Relaxed structures from a DFT study of AlCl2 adsorbed on Co(0001)

They can include metastable forms and reference structures, such as a clean host or a free molecule. Learned potentials proposed many of the starting structures, and made any amorphous part.

A slab (AlCl2Co64, net moment 103.4 μB), relaxed in rev-vdW-DF2 with the first 32 atoms held:
67
Lattice="9.913 0 0 -4.9565 8.5849 0 0 0 22.5" pbc="T T F"
Co 0 1.431 6
Co 2.478 1.431 6
Co 4.957 1.431 6
Co 7.435 1.431 6
Co -1.239 3.577 6
Co 1.239 3.577 6
Co 3.717 3.577 6
Co 6.196 3.577 6
Co -2.478 5.723 6
Co 0 5.723 6
Co 2.478 5.723 6
Co 4.957 5.723 6
Co -3.717 7.87 6
Co -1.239 7.87 6
Co 1.239 7.87 6
Co 3.717 7.87 6
Co 1.239 0.715 8.001
Co 3.717 0.715 8.001
Co 6.196 0.715 8.001
Co 8.674 0.715 8.001
Co 0 2.862 8.001
Co 2.478 2.862 8.001
Co 4.957 2.862 8.001
Co 7.435 2.862 8.001
Co -1.239 5.008 8.001
Co 1.239 5.008 8.001
Co 3.717 5.008 8.001
Co 6.196 5.008 8.001
Co -2.478 7.154 8.001
Co 0 7.154 8.001
Co 2.478 7.154 8.001
Co 4.957 7.154 8.001
Co 0.007 1.431 10.043
Co 2.487 1.431 10.044
Co -1.233 3.57 10.04
Co 3.728 3.57 10.041
Co 6.203 3.572 10.04
Co -2.469 5.718 10.041
Co 0.012 5.71 10.023
Co 2.482 5.709 10.023
Co 4.964 5.718 10.041
Co -3.71 7.864 10.041
Co -1.239 7.868 10.023
Co 1.247 7.882 10.049
Co 3.733 7.868 10.023
Co 4.973 1.42 10.055
Co 7.434 1.419 10.055
Co 1.247 3.576 10.054
Co -0.025 7.134 11.95
Co 2.515 7.134 11.948
Co 1.244 0.713 11.983
Co 3.71 0.7 11.977
Co 8.69 0.7 11.978
Co 0.008 2.865 11.985
Co 2.48 2.865 11.987
Co 4.951 2.871 11.973
Co 7.449 2.871 11.971
Co -1.226 5.014 11.983
Co 1.243 5.033 12.01
Co 3.715 5.014 11.984
Co 6.201 5.011 11.978
Co 4.958 7.15 11.985
Co -2.47 7.15 11.984
Co 6.201 0.721 12.08
Al 1.253 7.293 14.002
Cl 6.188 0.896 14.522
Cl 1.251 6.141 15.768

A slab (AlCl2Co64, net moment 103.4 μB), relaxed in rev-vdW-DF2 with the first 32 atoms held:
67
Lattice="9.913 0 0 -4.9565 8.5849 0 0 0 22.5" pbc="T T F"
Co 0 1.431 6
Co 2.478 1.431 6
Co 4.957 1.431 6
Co 7.435 1.431 6
Co -1.239 3.577 6
Co 1.239 3.577 6
Co 3.717 3.577 6
Co 6.196 3.577 6
Co -2.478 5.723 6
Co 0 5.723 6
Co 2.478 5.723 6
Co 4.957 5.723 6
Co -3.717 7.87 6
Co -1.239 7.87 6
Co 1.239 7.87 6
Co 3.717 7.87 6
Co 1.239 0.715 8.001
Co 3.717 0.715 8.001
Co 6.196 0.715 8.001
Co 8.674 0.715 8.001
Co 0 2.862 8.001
Co 2.478 2.862 8.001
Co 4.957 2.862 8.001
Co 7.435 2.862 8.001
Co -1.239 5.008 8.001
Co 1.239 5.008 8.001
Co 3.717 5.008 8.001
Co 6.196 5.008 8.001
Co -2.478 7.154 8.001
Co 0 7.154 8.001
Co 2.478 7.154 8.001
Co 4.957 7.154 8.001
Co 0.007 1.431 10.038
Co 2.485 1.426 10.041
Co 4.962 1.428 10.042
Co 7.443 1.427 10.043
Co -1.232 3.575 10.044
Co 1.246 3.573 10.04
Co 3.725 3.574 10.041
Co 6.198 3.566 10.023
Co -2.471 5.719 10.023
Co 0.006 5.718 10.043
Co 2.482 5.718 10.038
Co 4.963 5.735 10.047
Co -3.724 7.859 10.046
Co -1.228 7.874 10.023
Co 1.247 7.865 10.043
Co 3.733 7.861 10.057
Co 1.256 0.717 11.977
Co 3.719 0.709 11.984
Co 6.195 0.716 11.984
Co 8.671 0.73 11.975
Co 0.001 2.868 11.979
Co 2.481 2.86 11.979
Co 4.963 2.864 11.984
Co 7.431 2.869 11.986
Co -1.257 5.018 12.007
Co 1.234 5.004 11.979
Co 3.724 4.993 11.976
Co 6.21 4.975 11.953
Co 2.464 7.15 11.975
Co -2.442 7.16 11.95
Co -0.008 7.154 11.986
Co 4.951 7.157 12.072
Al -3.304 6.21 14.005
Cl 4.701 7.295 14.506
Cl -2.323 5.665 15.79

A slab (AlCl2Co64, net moment 103.4 μB), relaxed in rev-vdW-DF2 with the first 32 atoms held:
67
Lattice="9.913 0 0 -4.9565 8.5849 0 0 0 22.5" pbc="T T F"
Co 0 1.431 6
Co 2.478 1.431 6
Co 4.957 1.431 6
Co 7.435 1.431 6
Co -1.239 3.577 6
Co 1.239 3.577 6
Co 3.717 3.577 6
Co 6.196 3.577 6
Co -2.478 5.723 6
Co 0 5.723 6
Co 2.478 5.723 6
Co 4.957 5.723 6
Co -3.717 7.87 6
Co -1.239 7.87 6
Co 1.239 7.87 6
Co 3.717 7.87 6
Co 1.239 0.715 8.001
Co 3.717 0.715 8.001
Co 6.196 0.715 8.001
Co 8.674 0.715 8.001
Co 0 2.862 8.001
Co 2.478 2.862 8.001
Co 4.957 2.862 8.001
Co 7.435 2.862 8.001
Co -1.239 5.008 8.001
Co 1.239 5.008 8.001
Co 3.717 5.008 8.001
Co 6.196 5.008 8.001
Co -2.478 7.154 8.001
Co 0 7.154 8.001
Co 2.478 7.154 8.001
Co 4.957 7.154 8.001
Co 0.003 1.426 10.04
Co 2.479 1.436 10.022
Co -1.23 3.57 10.042
Co 3.714 3.573 10.023
Co 6.208 3.578 10.023
Co -2.473 5.72 10.041
Co 0.01 5.718 10.042
Co 2.484 5.723 10.04
Co 4.963 5.718 10.042
Co -3.71 7.866 10.042
Co -1.234 7.857 10.022
Co 3.724 7.865 10.04
Co 4.977 1.419 10.05
Co 7.431 1.421 10.055
Co 1.247 3.572 10.054
Co 1.245 7.878 10.055
Co 3.686 0.693 11.946
Co 4.958 2.899 11.948
Co 1.253 0.716 11.984
Co 8.692 0.714 11.972
Co 2.505 2.846 12.01
Co 0.009 2.859 11.984
Co 7.432 2.874 11.975
Co -1.236 5.006 11.983
Co 1.246 5 11.984
Co 3.724 4.995 11.984
Co 6.196 5.004 11.986
Co -0.012 7.15 11.975
Co 2.488 7.138 11.972
Co 4.965 7.149 11.979
Co -2.475 7.155 11.986
Co 6.201 0.713 12.082
Al 4.406 1.741 14.001
Cl 6.309 0.66 14.523
Cl 3.391 2.301 15.763

A slab (AlCl2Co64, net moment 103.4 μB), relaxed in rev-vdW-DF2 with the first 32 atoms held:
67
Lattice="9.913 0 0 -4.9565 8.5849 0 0 0 22.5" pbc="T T F"
Co 0 1.431 6
Co 2.478 1.431 6
Co 4.957 1.431 6
Co 7.435 1.431 6
Co -1.239 3.577 6
Co 1.239 3.577 6
Co 3.717 3.577 6
Co 6.196 3.577 6
Co -2.478 5.723 6
Co 0 5.723 6
Co 2.478 5.723 6
Co 4.957 5.723 6
Co -3.717 7.87 6
Co -1.239 7.87 6
Co 1.239 7.87 6
Co 3.717 7.87 6
Co 1.239 0.715 8.001
Co 3.717 0.715 8.001
Co 6.196 0.715 8.001
Co 8.674 0.715 8.001
Co 0 2.862 8.001
Co 2.478 2.862 8.001
Co 4.957 2.862 8.001
Co 7.435 2.862 8.001
Co -1.239 5.008 8.001
Co 1.239 5.008 8.001
Co 3.717 5.008 8.001
Co 6.196 5.008 8.001
Co -2.478 7.154 8.001
Co 0 7.154 8.001
Co 2.478 7.154 8.001
Co 4.957 7.154 8.001
Co 0 1.435 10.023
Co 2.481 1.426 10.034
Co 4.967 1.435 10.026
Co 7.441 1.428 10.031
Co 1.24 3.583 10.034
Co 3.731 3.576 10.025
Co 6.201 3.575 10.045
Co 2.479 5.715 10.047
Co 4.963 5.723 10.034
Co -3.708 7.859 10.025
Co -1.228 7.858 10.036
Co 1.236 7.863 10.047
Co 3.725 7.869 10.036
Co -1.231 3.583 10.056
Co -2.466 5.72 10.056
Co 0.005 5.72 10.068
Co 1.216 0.699 11.968
Co 3.741 0.715 11.967
Co 6.196 0.723 11.971
Co 8.677 0.719 11.977
Co 0.023 2.82 11.986
Co 2.494 2.88 11.965
Co 4.946 2.853 12.001
Co 7.434 2.854 11.977
Co -1.272 4.989 12.038
Co 1.281 4.981 12.035
Co 3.728 4.999 11.973
Co 6.19 5.005 11.978
Co -2.504 7.191 11.989
Co -0.002 7.198 12.032
Co 2.508 7.168 11.966
Co 4.962 7.153 11.979
Cl 0.001 5.722 13.835
Al 2.442 1.416 13.884
Cl 2.449 1.433 15.982
